Relaxed structures from a DFT study of the coincidence interface of Si-terminated NiSi2(111) with Si-terminated 3C-SiC(111)

They can include metastable forms and reference structures, such as a clean host or a free molecule. Learned potentials proposed many of the starting structures, and made any amorphous part.

A slab (C52Ni36Si124, net moment 1 μB), relaxed in r2SCAN with the first 53 atoms held:
212
Lattice="11.424 0 0 -5.712 9.8935 0 0 0 33.9001" pbc="T T F"
Si -5.709 9.89 13.906
Si 0.776 2.957 14.144
Si -3.531 7.741 14.144
Si 2.766 9.078 14.144
Si 3.042 0.821 14.17
Si 6.178 1.5 14.166
Si 9.194 2.215 14.17
Si 3.93 3.791 14.166
Si 7.038 4.592 14.166
Si -1.379 5.364 14.198
Si 1.758 6.009 14.198
Si 4.911 6.846 14.17
Si -0.368 8.403 14.198
C 9.785 0.465 14.641
C 1.231 1.185 14.641
C 6.131 8.232 14.641
C -1.005 3.548 14.746
C 2.133 4.172 14.749
C -3.157 5.958 14.749
C 3.144 7.24 14.746
C -2.128 8.987 14.746
C 1.035 9.646 14.749
C 4.431 2.074 14.818
C 7.415 2.792 14.818
C 5.301 5.017 14.818
C 0.003 6.592 14.782
Si -5.709 9.89 16.307
Si 5.715 3.294 16.356
Si -1.513 3.404 16.576
Si 1.988 3.573 16.57
Si -3.604 6.382 16.57
Si 3.522 6.873 16.576
Si -1.999 9.499 16.576
Si 1.626 9.821 16.57
Si 0.003 6.592 16.684
Ni 3.898 2.085 16.989
Ni 7.671 2.324 16.989
Ni 5.577 5.473 16.989
Ni 0.246 2.234 17.45
Ni -3.892 8.561 17.45
Ni 3.656 8.981 17.45
Ni -1.802 5.4 17.61
Ni 1.938 5.625 17.61
Ni -0.126 8.751 17.61
Si 2.004 0.93 17.894
Si 9.618 1.262 17.894
Si 5.524 7.69 17.894
Si 5.745 1.109 17.968
Si 3.809 4.361 17.968
Si 7.593 4.412 17.968
Si 0.129 4.414 18.168
Si -1.945 7.572 18.168
Si 1.827 7.79 18.168
Si 3.085 0.758 6.65
Si 9.227 2.284 6.65
Si 0.884 3.05 6.646
Si -1.315 5.332 6.65
Si 1.754 6.081 6.65
Si 4.835 6.84 6.65
Si -3.504 7.6 6.646
Si -0.429 8.363 6.65
Si 2.63 9.125 6.646
Si -5.709 9.89 6.642
Si 6.153 1.517 6.668
Si 3.958 3.803 6.668
Si 7.035 4.562 6.668
C 9.665 0.5 7.217
C 1.321 1.271 7.217
C -0.877 3.556 7.224
C 2.199 4.313 7.246
C -3.068 5.83 7.246
C 0.003 6.592 7.244
C 3.073 7.347 7.224
C 6.16 8.111 7.217
C -2.186 8.873 7.224
C 0.879 9.633 7.246
C 4.395 2.027 7.251
C 7.472 2.784 7.251
C 5.279 5.071 7.251
Si 9.664 0.496 9.119
Si 1.318 1.274 9.119
Si -0.882 3.557 9.127
Si 2.194 4.314 9.149
Si -3.065 5.834 9.149
Si 0.003 6.592 9.148
Si 3.075 7.343 9.127
Si 6.164 8.112 9.119
Si -2.182 8.877 9.127
Si 0.881 9.628 9.149
Si 4.394 2.027 9.155
Si 7.473 2.783 9.155
Si 5.279 5.072 9.155
C -0.452 1.783 9.704
C 4.396 8.602 9.704
C -3.934 9.391 9.704
C 4.839 0.249 9.757
C 7.91 0.999 9.752
C 2.63 2.541 9.752
C 5.715 3.294 9.766
C 8.791 4.057 9.757
C 0.432 4.819 9.758
C 3.517 5.576 9.757
C 6.606 6.343 9.752
C -1.746 7.107 9.758
C 1.324 7.85 9.758
Si 7.914 0.986 11.65
Si -0.465 1.776 11.588
Si 2.617 2.544 11.65
Si 6.615 6.352 11.65
Si 4.409 8.594 11.588
Si -3.933 9.406 11.588
Si 4.837 0.254 11.659
Si 5.715 3.294 11.664
Si 8.787 4.053 11.659
Si 0.42 4.815 11.662
Si 3.522 5.575 11.659
Si -1.744 7.119 11.662
Si 1.334 7.841 11.662
C -5.709 9.89 12.074
C 0.83 3.031 12.242
C -3.494 7.656 12.242
C 2.674 9.089 12.242
C 3.082 0.79 12.253
C 6.154 1.511 12.271
C 9.201 2.265 12.253
C 3.953 3.806 12.271
C 7.04 4.565 12.271
C -1.337 5.341 12.287
C 1.757 6.057 12.287
C 4.863 6.827 12.253
C -0.41 8.378 12.287
Si 3.834 2.168 19.407
Si 7.631 2.228 19.407
Si 5.681 5.486 19.407
Si 0.053 2.201 19.668
Si -3.823 8.744 19.668
Si 3.781 8.83 19.668
Si -1.875 5.466 19.806
Si 1.918 5.528 19.806
Si -0.033 8.782 19.806
Ni 1.984 1.077 20.341
Ni 5.743 1.158 20.331
Ni 9.501 1.171 20.341
Ni 3.851 4.338 20.331
Ni 7.552 4.386 20.331
Ni 5.661 7.634 20.341
Ni 0.036 4.369 20.537
Ni -1.938 7.675 20.537
Ni 1.912 7.732 20.537
Si -5.709 9.89 21.066
Si 3.845 0.011 21.178
Si 7.626 0.056 21.175
Si 1.956 3.258 21.175
Si 5.715 3.294 21.194
Si 9.494 3.316 21.178
Si 0.003 6.592 21.246
Si 3.807 6.555 21.178
Si 7.564 6.568 21.175
Si 1.943 1.098 22.688
Si 5.727 1.134 22.689
Si 9.503 1.125 22.688
Si 3.839 4.364 22.689
Si 7.581 4.384 22.689
Si 5.7 7.659 22.688
Si 0.012 4.383 22.812
Si -1.914 7.689 22.812
Si 1.912 7.704 22.812
Ni -5.709 9.89 23.392
Ni 3.841 0.015 23.506
Ni 7.615 0.028 23.509
Ni 1.937 3.282 23.509
Ni 9.492 3.31 23.506
Ni 3.813 6.557 23.506
Ni 7.594 6.572 23.509
Ni 5.715 3.294 23.554
Ni 0.003 6.592 23.554
Si 0 2.189 24.233
Si -3.808 8.797 24.233
Si 3.818 8.79 24.233
Si 3.821 2.194 24.319
Si 7.615 2.203 24.319
Si -1.916 5.496 24.298
Si 1.912 5.478 24.298
Si 5.71 5.485 24.319
Si 0.014 8.802 24.298
Si -5.709 9.89 25.801
Si 3.825 0.008 25.874
Si 7.612 0.013 25.874
Si 1.926 3.293 25.874
Si 5.715 3.294 25.906
Si 9.506 3.3 25.874
Si 0.003 6.592 25.905
Si 3.815 6.574 25.874
Si 7.609 6.577 25.874
Ni 0.001 2.19 26.51
Ni -3.808 8.795 26.51
Ni 3.817 8.791 26.51
Ni 3.813 2.194 26.611
Ni 7.619 2.197 26.611
Ni -1.907 5.493 26.582
Ni 1.91 5.487 26.582
Ni 5.713 5.492 26.611
Ni 0.007 8.796 26.582
Si 1.894 1.089 27.24
Si 9.536 1.087 27.24
Si 5.716 7.706 27.24
Si 5.717 1.096 27.302
Si 0.001 4.378 27.255
Si 3.811 4.392 27.302
Si 7.619 4.394 27.302
Si -1.912 7.701 27.255
Si 1.922 7.697 27.255

A periodic cell (C91Ni36Si163), relaxed in r2SCAN with the first 53 atoms held:
290
Lattice="11.424 0 -0.001 -5.712 9.8935 0.0003 1.3154 -5.328 30.4168" pbc="T T T"
Si 0.004 -0.004 0.763
Si 5.716 3.294 0.812
Si 7.338 -0.073 1.025
Si -1.513 3.404 1.031
Si 1.988 3.573 1.025
Si -3.604 6.383 1.025
Si 3.522 6.873 1.031
Si -1.999 9.499 1.031
Si 0.003 6.592 1.139
Ni 3.898 2.085 1.444
Ni 7.671 2.324 1.444
Ni 5.577 5.473 1.444
Ni 0.246 2.234 1.904
Ni -3.892 8.561 1.904
Ni 3.656 8.981 1.904
Ni -1.802 5.4 2.064
Ni 1.938 5.625 2.064
Ni -0.126 8.751 2.064
Si 2.004 0.93 2.349
Si 9.618 1.262 2.349
Si 5.523 7.69 2.349
Si 5.745 1.109 2.423
Si 3.808 4.361 2.423
Si 7.592 4.412 2.423
Si 0.129 4.414 2.622
Si -1.946 7.572 2.622
Si 1.826 7.79 2.622
Si 7.029 4.561 28.779
Si 4.355 -4.508 29.043
Si 7.491 -3.829 29.039
Si 10.507 -3.114 29.043
Si 2.089 -2.372 29.018
Si 5.244 -1.538 29.039
Si 8.351 -0.737 29.039
Si 6.224 1.518 29.043
Si -2.218 2.412 29.018
Si 4.079 3.75 29.018
Si -0.066 0.036 29.071
Si 3.071 0.68 29.071
Si 0.945 3.074 29.071
C 11.098 -4.863 29.514
C 2.544 -4.144 29.514
C 7.444 2.904 29.514
C 0.308 -1.78 29.618
C 3.446 -1.157 29.622
C -1.844 0.629 29.622
C 4.457 1.912 29.618
C -0.815 3.659 29.618
C 2.348 4.318 29.622
C 5.744 -3.255 29.691
C 8.728 -2.537 29.691
C 6.614 -0.312 29.691
C 1.316 1.263 29.655
Si 3.829 2.172 3.865
Si 7.628 2.222 3.865
Si 5.686 5.487 3.865
Si 0.047 2.199 4.129
Si -3.824 8.749 4.129
Si 3.785 8.827 4.129
Si -1.865 5.469 4.256
Si 1.909 5.536 4.256
Si -0.036 8.771 4.256
Ni 1.994 1.094 4.818
Ni 5.734 1.138 4.775
Ni 9.479 1.172 4.819
Ni 3.838 4.355 4.775
Ni 7.572 4.388 4.775
Ni 5.67 7.615 4.818
Ni 0.039 4.382 4.997
Ni -1.929 7.665 4.997
Ni 1.898 7.728 4.997
Si 0.002 -0.004 5.507
Si 5.715 3.294 5.543
Si 3.835 -0.014 5.643
Si 7.61 0.039 5.649
Si -1.905 3.32 5.644
Si 1.948 3.28 5.648
Si -3.838 6.563 5.649
Si 3.79 6.575 5.644
Si 0.003 6.592 5.757
Si 5.694 1.098 7.122
Si 3.822 4.408 7.122
Si 7.624 4.375 7.122
Si 1.926 1.104 7.181
Si 9.503 1.108 7.182
Si 5.711 7.669 7.182
Si 0.03 4.382 7.292
Si -1.926 7.671 7.292
Si 1.901 7.721 7.292
Ni 0.001 -0.004 7.774
Ni 5.713 3.293 7.833
Ni 3.817 -0.043 7.975
Ni 7.546 0.001 7.991
Ni -1.873 3.32 7.976
Ni 1.946 3.352 7.99
Ni -3.776 6.527 7.992
Ni 3.772 6.603 7.976
Ni 0.001 6.591 8.09
Si 3.838 2.181 8.599
Si 7.614 2.226 8.6
Si 5.688 5.473 8.6
Si 1.814 -1.106 8.77
Si 9.564 -1.024 8.768
Si 0.049 2.117 8.77
Si 5.685 -1.116 8.872
Si -1.879 5.474 8.873
Si 1.909 5.521 8.871
Si 5.712 3.293 10.186
Si 3.742 -0.096 10.315
Si 7.522 0.038 10.345
Si -1.791 3.282 10.316
Si 1.988 3.354 10.344
Si -3.797 6.488 10.346
Si 3.762 6.693 10.316
Si 0 6.59 10.445
Ni 3.874 2.149 10.805
Ni 7.623 2.273 10.805
Ni 5.641 5.456 10.805
Ni 1.822 -1.248 11.085
Ni 9.437 -0.961 11.081
Ni 0.167 2.195 11.085
Ni 5.564 -1.136 11.277
Ni -1.803 5.379 11.279
Ni 1.95 5.636 11.278
Si 5.76 1.192 11.704
Si 3.868 4.302 11.704
Si 7.507 4.385 11.705
Si -0.001 -0.006 11.765
Si 2.173 1.029 11.764
Si 9.442 1.36 11.764
Si 5.522 7.489 11.764
Si 7.594 -2.008 11.893
Si 0.179 4.316 11.894
Si -2.059 7.573 11.894
Si 5.261 -1.492 13.866
Si -1.348 5.298 13.866
Si 1.789 6.073 13.867
Si 2.304 -2.248 14.01
Si 8.324 -0.884 14.012
Si 2.98 0.825 14.023
Si 6.107 1.489 14.009
Si 9.211 2.163 14.023
Si 0.785 3.114 14.009
Si 3.948 3.849 14.009
Si 7.072 4.539 14.009
Si 4.936 6.889 14.024
Si -0.004 -0.006 14.095
C -0.003 6.591 14.48
C 3.531 -0.93 14.615
C 6.583 -0.28 14.597
C 4.354 2.057 14.591
C 7.456 2.736 14.592
C -0.97 3.518 14.615
C 2.179 4.32 14.596
C 5.317 5.083 14.593
C -3.06 5.836 14.596
C 3.14 7.289 14.617
C 0.53 -1.759 14.663
C 9.635 0.409 14.662
C 1.248 1.333 14.66
Si -0.003 6.59 16.425
Si 8.811 -2.571 16.504
Si 0.476 -1.776 16.539
Si 3.523 -0.983 16.502
Si 6.586 -0.271 16.495
Si 9.647 0.464 16.539
Si 1.29 1.296 16.537
Si 4.375 2.038 16.499
Si 7.461 2.764 16.5
Si -0.92 3.538 16.502
Si 2.184 4.314 16.494
Si 5.289 5.074 16.5
Si -3.068 5.834 16.494
C 3.962 -2.78 17.079
C 7.034 -2.052 17.082
C 10.119 -1.297 17.13
C 1.765 -0.486 17.127
C 4.838 0.265 17.114
C 7.897 0.994 17.124
C -0.471 1.767 17.127
C 2.625 2.546 17.121
C 5.709 3.292 17.103
C -2.658 4.052 17.115
C 0.418 4.817 17.079
C 3.522 5.56 17.115
C 6.604 6.336 17.123
Si 3.959 -2.79 18.985
Si 7.027 -2.044 18.989
Si 10.108 -1.284 19.017
Si 1.759 -0.502 19.013
Si 4.833 0.255 19.007
Si 7.9 1.003 19.013
Si -0.454 1.771 19.013
Si 2.632 2.538 19.009
Si 5.709 3.291 19.005
Si -2.647 4.053 19.007
Si 0.429 4.819 18.985
Si 3.516 5.568 19.007
Si 6.594 6.335 19.012
C 10.545 -3.057 19.622
C 2.2 -2.283 19.608
C 5.274 -1.526 19.608
C 8.345 -0.775 19.615
C -0.004 -0.003 19.619
C 3.075 0.762 19.619
C 6.148 1.518 19.621
C -2.207 2.277 19.621
C 0.871 3.043 19.608
C 3.953 3.797 19.619
C 7.025 4.559 19.618
C -1.324 5.326 19.603
C 1.753 6.078 19.608
Si 10.543 -3.052 21.511
Si 2.196 -2.284 21.502
Si 5.27 -1.527 21.508
Si 8.345 -0.77 21.513
Si -0.003 -0.002 21.509
Si 3.072 0.757 21.509
Si 6.148 1.516 21.512
Si -2.199 2.278 21.51
Si 0.876 3.041 21.502
Si 3.951 3.796 21.51
Si 7.026 4.56 21.508
Si -1.32 5.324 21.5
Si 1.754 6.08 21.508
C 5.709 -3.303 22.121
C 8.784 -2.546 22.125
C 0.436 -1.775 22.111
C 3.511 -1.017 22.12
C 6.589 -0.26 22.126
C 9.665 0.502 22.122
C 1.315 1.266 22.12
C 4.388 2.019 22.117
C 7.469 2.783 22.115
C -0.877 3.548 22.109
C 2.194 4.303 22.121
C 5.267 5.064 22.115
C -3.078 5.834 22.107
Si 2.631 -4.056 23.996
Si 5.707 -3.302 24.02
Si 8.785 -2.546 24.022
Si 0.432 -1.773 24.001
Si 3.507 -1.016 24.017
Si 6.59 -0.258 24.023
Si 9.67 0.505 24.018
Si 1.315 1.265 24.016
Si 4.388 2.014 24.005
Si 7.475 2.784 24.001
Si -0.872 3.549 24
Si 2.194 4.3 24.018
Si 5.265 5.061 24.001
C 0.862 -3.546 24.585
C 3.945 -2.788 24.626
C 7.028 -2.035 24.638
C 10.103 -1.272 24.631
C 1.746 -0.509 24.631
C 4.829 0.246 24.633
C 7.917 1.012 24.628
C -0.435 1.778 24.631
C 2.635 2.522 24.633
C 5.708 3.273 24.588
C -2.621 4.062 24.585
C 0.44 4.814 24.631
C 3.509 5.564 24.628
Si 9.226 -4.342 26.523
Si 0.848 -3.553 26.464
Si 3.931 -2.784 26.522
Si 7.028 -2.035 26.535
Si 10.099 -1.276 26.53
Si 1.734 -0.513 26.534
Si 4.835 0.245 26.532
Si 7.927 1.022 26.523
Si -0.432 1.79 26.534
Si 2.646 2.513 26.535
Si 5.721 3.265 26.466
Si -2.62 4.077 26.464
Si 0.438 4.82 26.531
C 7.028 4.561 26.95
C 4.395 -4.538 27.128
C 7.465 -3.816 27.145
C 10.513 -3.063 27.128
C 2.144 -2.297 27.117
C 5.267 -1.523 27.145
C 8.353 -0.765 27.145
C 6.176 1.497 27.129
C -2.181 2.327 27.117
C 3.986 3.76 27.118
C -0.024 0.012 27.16
C 3.07 0.729 27.161
C 0.902 3.05 27.161

A slab (C91Ni36Si163, net moment 1 μB), relaxed in r2SCAN with the first 53 atoms held:
290
Lattice="11.424 0 0 -5.712 9.8935 0 0 0 41.4331" pbc="T T F"
Si 7.036 4.564 21.439
Si 11.366 0.038 21.731
Si 3.078 0.683 21.731
Si 6.231 1.52 21.703
Si 9.213 2.415 21.677
Si 0.952 3.077 21.731
Si 4.086 3.752 21.677
Si -1.35 5.389 21.703
Si 1.786 6.067 21.699
Si 4.802 6.782 21.703
Si -3.616 7.524 21.677
Si -0.461 8.358 21.699
Si 2.646 9.159 21.699
C 7.451 2.906 22.174
C 5.393 5.033 22.174
C -3.161 5.752 22.174
C 9.587 0.632 22.282
C 1.324 1.266 22.315
C 4.464 1.914 22.279
C -0.808 3.661 22.279
C 2.355 4.32 22.282
C 6.027 8.116 22.279
C -2.259 8.739 22.282
C 0.039 6.641 22.351
C 3.023 7.359 22.351
C 0.909 9.584 22.351
Si 7.036 4.564 23.84
Si 1.324 7.862 23.889
Si 9.14 1.056 24.103
Si 4.843 1.547 24.109
Si -0.679 4.173 24.109
Si 2.946 4.495 24.103
Si 5.52 7.971 24.109
Si -2.403 8.14 24.103
Si 1.324 1.266 24.217
Ni 6.897 0.147 24.522
Ni -0.494 6.653 24.522
Ni 3.28 6.892 24.522
Ni 8.853 3.235 24.983
Ni 4.976 3.655 24.983
Ni 7.278 6.802 24.983
Ni 10.943 0.074 25.143
Ni 3.258 0.299 25.143
Ni 1.194 3.425 25.143
Si 6.844 2.364 25.427
Si -2.387 5.498 25.427
Si 5.227 5.83 25.427
Si 1.353 5.677 25.501
Si -0.583 8.928 25.501
Si 3.201 8.98 25.501
Si -0.625 2.246 25.701
Si 3.147 2.464 25.701
Si -4.263 8.982 25.701
Si 0.002 0 6.677
Si 3.081 0.755 6.677
Si 6.158 1.518 6.679
Si 9.232 2.282 6.678
Si 0.888 3.043 6.677
Si 3.962 3.803 6.678
Si 7.036 4.564 6.683
Si -1.312 5.326 6.679
Si 1.762 6.087 6.681
Si 4.837 6.847 6.679
Si -3.51 7.606 6.678
Si -0.432 8.369 6.681
Si 2.641 9.129 6.681
C 9.669 0.506 7.264
C 1.324 1.266 7.261
C 4.398 2.025 7.261
C 7.474 2.789 7.265
C -0.871 3.549 7.261
C 2.205 4.312 7.264
C 5.279 5.072 7.265
C -3.07 5.831 7.265
C 0.006 6.593 7.267
C 3.081 7.354 7.267
C 6.156 8.118 7.261
C -2.191 8.873 7.264
C 0.884 9.637 7.267
Si 9.671 0.505 9.165
Si 1.324 1.266 9.161
Si 4.398 2.026 9.163
Si 7.475 2.788 9.166
Si -0.872 3.549 9.163
Si 2.203 4.311 9.165
Si 5.278 5.071 9.166
Si -3.07 5.832 9.166
Si 0.006 6.593 9.167
Si 3.081 7.354 9.167
Si 6.156 8.117 9.163
Si -2.191 8.875 9.165
Si 0.884 9.637 9.167
C 4.838 0.25 9.773
C 7.914 1.012 9.774
C -0.433 1.773 9.77
C 2.642 2.534 9.77
C 5.716 3.294 9.772
C 8.795 4.056 9.772
C 0.446 4.817 9.773
C 3.521 5.579 9.774
C 6.596 6.341 9.772
C -1.752 7.1 9.774
C 1.324 7.862 9.777
C 4.399 8.624 9.773
C -3.949 9.384 9.77
Si 4.838 0.25 11.667
Si 7.915 1.012 11.668
Si -0.433 1.774 11.663
Si 2.642 2.533 11.663
Si 5.717 3.294 11.666
Si 8.795 4.056 11.666
Si 0.446 4.817 11.667
Si 3.52 5.578 11.668
Si 6.596 6.341 11.666
Si -1.752 7.101 11.668
Si 1.324 7.862 11.672
Si 4.399 8.624 11.667
Si -3.95 9.384 11.663
C 0.005 0 12.274
C 3.079 0.757 12.274
C 6.157 1.518 12.277
C 9.235 2.28 12.275
C 0.886 3.041 12.274
C 3.959 3.801 12.275
C 7.036 4.564 12.274
C -1.311 5.326 12.277
C 1.763 6.085 12.282
C 4.837 6.848 12.277
C -3.51 7.61 12.275
C -0.434 8.369 12.282
C 2.642 9.13 12.282
Si 0.005 0.001 14.166
Si 3.078 0.757 14.166
Si 6.157 1.518 14.169
Si 9.237 2.281 14.166
Si 0.887 3.04 14.166
Si 3.958 3.799 14.166
Si 7.036 4.564 14.165
Si -1.311 5.326 14.169
Si 1.763 6.084 14.177
Si 4.837 6.848 14.169
Si -3.512 7.612 14.166
Si -0.435 8.37 14.177
Si 2.643 9.131 14.177
C 9.675 0.507 14.784
C 1.324 1.266 14.781
C 4.395 2.021 14.772
C 7.479 2.786 14.77
C -0.866 3.549 14.772
C 2.203 4.306 14.784
C 5.275 5.068 14.77
C -3.071 5.837 14.77
C 0.005 6.594 14.789
C 3.081 7.354 14.789
C 6.154 8.122 14.772
C -2.195 8.878 14.784
C 0.885 9.638 14.789
Si 9.679 0.509 16.679
Si 1.324 1.266 16.677
Si 4.396 2.017 16.662
Si 7.483 2.787 16.658
Si -0.863 3.551 16.662
Si 2.202 4.302 16.679
Si 5.273 5.065 16.658
Si -3.073 5.84 16.658
Si 0.003 6.594 16.684
Si 3.081 7.352 16.684
Si 6.15 8.123 16.662
Si -2.198 8.881 16.679
Si 0.886 9.639 16.684
C 5.716 3.276 17.245
C 8.811 4.065 17.245
C 6.58 6.351 17.245
C 4.837 0.249 17.293
C 7.925 1.015 17.288
C -0.426 1.78 17.294
C 2.644 2.524 17.294
C 0.448 4.816 17.293
C 3.518 5.567 17.288
C -1.76 7.109 17.288
C 1.324 7.862 17.3
C 4.399 8.626 17.293
C -3.959 9.387 17.294
Si 5.729 3.268 19.124
Si 8.811 4.08 19.124
Si 6.567 6.344 19.124
Si 4.843 0.248 19.192
Si 7.935 1.025 19.183
Si -0.424 1.793 19.195
Si 2.654 2.516 19.195
Si 0.446 4.822 19.192
Si 3.521 5.554 19.183
Si -1.774 7.112 19.183
Si 1.324 7.862 19.196
Si 4.395 8.621 19.192
Si -3.971 9.383 19.195
C 7.036 4.564 19.611
C 11.408 0.014 19.822
C 3.078 0.731 19.822
C 6.184 1.501 19.789
C 9.25 2.33 19.777
C 0.91 3.052 19.822
C 3.994 3.763 19.777
C -1.31 5.358 19.789
C 1.761 6.079 19.806
C 4.809 6.833 19.789
C -3.561 7.599 19.777
C -0.439 8.374 19.806
C 2.648 9.132 19.806
Si 7.001 0.16 26.94
Si -0.557 6.736 26.94
Si 3.239 6.796 26.94
Si 8.921 3.418 27.201
Si 5.101 3.504 27.201
Si 7.085 6.769 27.201
Si 10.869 0.14 27.339
Si 3.238 0.202 27.339
Si 1.288 3.456 27.339
Ni 6.981 2.308 27.874
Ni -2.408 5.644 27.874
Ni 1.352 5.725 27.864
Ni 5.11 5.738 27.874
Ni -0.54 8.906 27.864
Ni 3.16 8.954 27.864
Ni -0.618 2.349 28.07
Ni 3.233 2.406 28.07
Ni -4.356 8.936 28.07
Si 7.036 4.564 28.599
Si 5.128 1.229 28.711
Si 8.884 1.242 28.708
Si -0.546 4.579 28.711
Si 3.234 4.624 28.708
Si -2.436 7.826 28.708
Si 1.324 7.862 28.728
Si 5.102 7.883 28.711
Si 1.324 1.266 28.778
Si 7.02 2.333 30.221
Si -2.448 5.666 30.221
Si 1.335 5.701 30.222
Si 5.112 5.693 30.221
Si -0.553 8.932 30.222
Si 3.189 8.952 30.222
Si -0.594 2.363 30.345
Si 3.233 2.378 30.345
Si -4.38 8.95 30.345
Ni 7.036 4.564 30.925
Ni 5.134 1.231 31.039
Ni 8.914 1.246 31.042
Ni -0.551 4.583 31.039
Ni 3.223 4.596 31.042
Ni -2.455 7.85 31.042
Ni 5.101 7.877 31.039
Ni 1.324 1.266 31.086
Ni 1.324 7.862 31.087
Si 3.233 0.152 31.83
Si 10.828 0.17 31.83
Si 1.334 3.476 31.83
Si 5.139 3.464 31.766
Si 8.937 3.471 31.766
Si 7.032 6.756 31.766
Si 7.03 0.159 31.852
Si -0.571 6.762 31.852
Si 3.224 6.771 31.852
Si 7.036 4.564 33.333
Si 5.135 1.248 33.406
Si 1.324 1.266 33.437
Si 8.929 1.251 33.407
Si -0.567 4.576 33.406
Si 3.22 4.58 33.407
Si -2.466 7.86 33.407
Si 1.324 7.862 33.439
Si 5.115 7.867 33.406
Ni 5.137 3.465 34.043
Ni 8.936 3.469 34.043
Ni 7.034 6.757 34.043
Ni 3.23 0.161 34.115
Ni 7.034 0.166 34.144
Ni 10.838 0.167 34.115
Ni 1.327 3.469 34.115
Ni -0.578 6.761 34.144
Ni 3.228 6.764 34.144
Si -0.592 2.375 34.788
Si 3.242 2.371 34.788
Si 7.036 2.38 34.773
Si -2.498 5.656 34.773
Si 1.325 5.663 34.834
Si 5.144 5.655 34.773
Si -4.391 8.946 34.788
Si -0.581 8.96 34.834
Si 3.227 8.962 34.834
